Relaxed crystal structures

Tl5TiF9 (Pmc21), relaxed in r2SCAN:
{"group": "Pmc2_1", "cell": {"a": 7.822, "b": 10.965, "c": 6.706}, "sites": [["Tl", "2a", 0, 0.2685, 0], ["Tl", "4c", 0.2343, 0.4152, 0.5131], ["Tl", "4c", 0.2346, 0.076, 0.5976], ["Ti", "2b", 0.5, 0.249, 0.0553], ["F", "2a", 0, 0.0327, 0.8848], ["F", "2a", 0, 0.2487, 0.5944], ["F", "2a", 0, 0.4996, 0.2661], ["F", "2b", 0.5, 0.0958, 0.9322], ["F", "2b", 0.5, 0.4029, 0.1741], ["F", "4c", 0.3265, 0.1974, 0.2288], ["F", "4c", 0.3301, 0.3013, 0.874]]}

TiSnF6 (R-3), relaxed in r2SCAN:
{"group": "R-3", "cell": {"a": 5.38, "c": 15.09}, "sites": [["Ti", "3a", 0, 0, 0], ["Sn", "3b", 0, 0, 0.5], ["F", "18f", 0.0032, 0.2853, 0.0723]]}

TiGeF6 (R3), relaxed in r2SCAN:
{"group": "R3", "cell": {"a": 4.988, "c": 17.594}, "sites": [["Ti", "3a", 0, 0, 0], ["Ge", "3a", 0, 0, 0.4734], ["F", "9b", 0.0491, 0.3279, 0.0777], ["F", "9b", -0.0085, -0.3115, -0.0495]]}

BiTiF7 (P21), relaxed in r2SCAN:
{"group": "P2_1", "cell": {"a": 6.084, "b": 5.479, "c": 8.182, "beta": 100.65}, "sites": [["Bi", "2a", 0.3345, 0.265, 0.3209], ["Ti", "2a", 0.1988, 0.2872, 0.782], ["F", "2a", 0.1479, 0.3027, 0.5444], ["F", "2a", 0.2468, 0.2871, 0.0099], ["F", "2a", 0.3784, 0.574, 0.7806], ["F", "2a", 0.4495, 0.0971, 0.7834], ["F", "2a", 0.9521, 0.4987, 0.7775], ["F", "2a", 0.0051, 0.0259, 0.7651], ["F", "2a", 0.5864, 0.4237, 0.5338]]}

TiSnF6 (P1), relaxed in r2SCAN:
{"group": "P1", "cell": {"a": 4.815, "b": 4.841, "c": 5.141, "alpha": 98.82, "beta": 100.88, "gamma": 94.79}, "sites": [["Ti", "1a", 0, 0, 0], ["Sn", "1a", 0.5602, 0.5381, 0.3852], ["F", "1a", 0.2962, -0.1075, 0.2552], ["F", "1a", 0.2704, 0.307, 0.0024], ["F", "1a", -0.113, 0.2367, 0.2879], ["F", "1a", -0.2857, 0.0996, -0.2357], ["F", "1a", -0.2434, -0.2966, 0.0843], ["F", "1a", 0.0849, -0.2401, -0.2747]]}

TiSnF6 (Cc), relaxed in r2SCAN:
{"group": "Cc", "cell": {"a": 6.514, "b": 7.667, "c": 9.659, "beta": 101.98}, "sites": [["Ti", "4a", 0, -0.0218, 0], ["Sn", "4a", 0.4598, 0.0709, 0.2785], ["F", "4a", 0.2677, -0.0327, -0.0575], ["F", "4a", 0.1533, 0.1363, 0.1452], ["F", "4a", 0.0729, -0.1957, 0.131], ["F", "4a", -0.254, 0.0123, 0.0422], ["F", "4a", -0.1091, -0.1696, -0.142], ["F", "4a", -0.0551, 0.1795, -0.1247]]}

TiSnF6 (P1), relaxed in r2SCAN:
{"group": "P1", "cell": {"a": 5.074, "b": 9.63, "c": 4.973, "alpha": 97.38, "beta": 99.38, "gamma": 97.66}, "sites": [["Ti", "1a", -0.022, 0, 0.022], ["Ti", "1a", 0.0172, 0.4974, -0.0239], ["Sn", "1a", 0.5276, 0.276, 0.3893], ["Sn", "1a", 0.3846, 0.7774, 0.5346], ["F", "1a", 0.2172, -0.0522, 0.3257], ["F", "1a", 0.297, 0.1379, 0.0132], ["F", "1a", -0.1231, 0.1418, 0.247], ["F", "1a", -0.2224, 0.0362, -0.2875], ["F", "1a", -0.2911, -0.1336, 0.0673], ["F", "1a", 0.1247, -0.1376, -0.2087], ["F", "1a", 0.2725, 0.4347, 0.2496], ["F", "1a", 0.0184, 0.65, 0.2787], ["F", "1a", 0.2823, 0.6163, -0.1278], ["F", "1a", -0.2506, 0.5457, -0.2626], ["F", "1a", 0.045, 0.3465, -0.2677], ["F", "1a", -0.2618, 0.3864, 0.1214]]}

TiSnF6 (P1), relaxed in r2SCAN:
{"group": "P1", "cell": {"a": 4.928, "b": 14.488, "c": 5.107, "alpha": 97.29, "beta": 100.59, "gamma": 96.14}, "sites": [["Ti", "1a", -0.024, 0, 0.017], ["Ti", "1a", 0.0027, 0.3382, 0.0051], ["Ti", "1a", 0.0228, 0.6697, -0.0064], ["Sn", "1a", 0.5409, 0.1833, 0.3854], ["Sn", "1a", 0.6159, 0.5112, 0.431], ["Sn", "1a", 0.3912, 0.8472, 0.5463], ["F", "1a", 0.2418, -0.0448, 0.2754], ["F", "1a", 0.2788, 0.1001, 0.0258], ["F", "1a", -0.1275, 0.081, 0.2793], ["F", "1a", -0.2609, 0.0356, -0.2537], ["F", "1a", -0.2809, -0.0978, 0.0329], ["F", "1a", 0.1245, -0.0726, -0.2566], ["F", "1a", 0.2757, 0.295, 0.265], ["F", "1a", 0.2717, 0.4348, 0.0024], ["F", "1a", -0.1093, 0.4126, 0.3051], ["F", "1a", -0.2735, 0.378, -0.2238], ["F", "1a", -0.2627, 0.24, 0.0872], ["F", "1a", 0.0701, 0.2561, -0.264], ["F", "1a", 0.3404, 0.6428, 0.2062], ["F", "1a", 0.0038, 0.7635, 0.2901], ["F", "1a", 0.2199, 0.7607, -0.1484], ["F", "1a", -0.3067, 0.6883, -0.2095], ["F", "1a", 0.0371, 0.575, -0.293], ["F", "1a", -0.1841, 0.577, 0.1478]]}

TiSnF6 (C2), relaxed in PBEsol:
{"group": "C2", "cell": {"a": 6.144, "b": 8.176, "c": 14.72, "beta": 97.64}, "sites": [["Ti", "2a", 0, 0, 0], ["Ti", "4c", 0.0038, 0.0018, 0.333], ["Sn", "2b", 0, 0.3912, 0.5], ["Sn", "4c", 0.0148, 0.6149, 0.1648], ["F", "4c", 0.0717, 0.8372, 0.7559], ["F", "4c", 0.0785, 0.1717, 0.4198], ["F", "4c", 0.1089, 0.8234, 0.0828], ["F", "4c", 0.1295, 0.148, 0.0838], ["F", "4c", 0.147, 0.8498, 0.4157], ["F", "4c", 0.1475, 0.154, 0.7505], ["F", "4c", 0.2358, 0.5376, 0.7119], ["F", "4c", 0.2422, 0.4942, 0.0527], ["F", "4c", 0.2428, 0.4698, 0.38]]}

TiSnF6 (C2), relaxed in r2SCAN:
{"group": "C2", "cell": {"a": 6.354, "b": 7.794, "c": 14.537, "beta": 99.82}, "sites": [["Ti", "2a", 0, 0, 0], ["Ti", "4c", 0.0073, -0.0056, 0.3349], ["Sn", "2b", 0, 0.411, 0.5], ["Sn", "4c", 0.0361, 0.5881, 0.1638], ["F", "4c", 0.0461, 0.8174, 0.754], ["F", "4c", 0.0543, 0.1848, 0.4183], ["F", "4c", 0.1029, 0.8094, 0.0849], ["F", "4c", 0.123, 0.1504, 0.0877], ["F", "4c", 0.142, 0.8466, 0.4278], ["F", "4c", 0.1393, 0.1457, 0.7607], ["F", "4c", 0.2329, 0.5356, 0.6975], ["F", "4c", 0.2454, 0.4899, 0.0475], ["F", "4c", 0.2438, 0.4641, 0.3697]]}

TiGeF6 (Cc), relaxed in r2SCAN:
{"group": "Cc", "cell": {"a": 6.656, "b": 7.694, "c": 9.41, "beta": 104.28}, "sites": [["Ti", "4a", 0, -0.0137, 0], ["Ge", "4a", 0.4247, 0.0699, 0.2932], ["F", "4a", 0.266, -0.0084, -0.0698], ["F", "4a", 0.1743, 0.1461, 0.1542], ["F", "4a", 0.1005, -0.1797, 0.1302], ["F", "4a", -0.2383, 0.0162, 0.0487], ["F", "4a", -0.1002, -0.1511, -0.1514], ["F", "4a", -0.0589, 0.2043, -0.1186]]}

TiSnF6 (P1), relaxed in r2SCAN:
{"group": "P1", "cell": {"a": 6.669, "b": 4.87, "c": 7.357, "alpha": 90.68, "beta": 88.78, "gamma": 104.92}, "sites": [["Ti", "1a", 0, 0, 0], ["Ti", "1a", 0.4939, -0.01, 0.4791], ["Sn", "1a", 0.4316, 0.5726, 0.9618], ["Sn", "1a", 0.927, 0.5856, 0.5158], ["F", "1a", 0.2558, -0.1292, 0.0317], ["F", "1a", 0.169, 0.2726, -0.1729], ["F", "1a", 0.1032, 0.289, 0.1578], ["F", "1a", -0.2372, 0.0829, -0.0591], ["F", "1a", -0.1217, -0.2521, 0.1737], ["F", "1a", -0.0461, -0.2758, -0.1967], ["F", "1a", 0.2318, 0.0358, 0.4775], ["F", "1a", 0.77, -0.0862, 0.5208], ["F", "1a", 0.6134, 0.3314, 0.6242], ["F", "1a", 0.4259, -0.3367, 0.3518], ["F", "1a", 0.4179, -0.2108, 0.7076], ["F", "1a", 0.607, 0.2028, 0.2877]]}

Na2TiF6 (R3), relaxed in r2SCAN:
{"group": "R3", "cell": {"a": 5.529, "c": 14.716}, "sites": [["Ti", "3a", 0, 0, 0], ["Na", "3a", 0, 0, 0.505], ["Na", "3a", 0, 0, 0.2938], ["F", "9b", 0.0792, 0.3123, 0.0694], ["F", "9b", -0.0431, -0.2953, -0.0757]]}
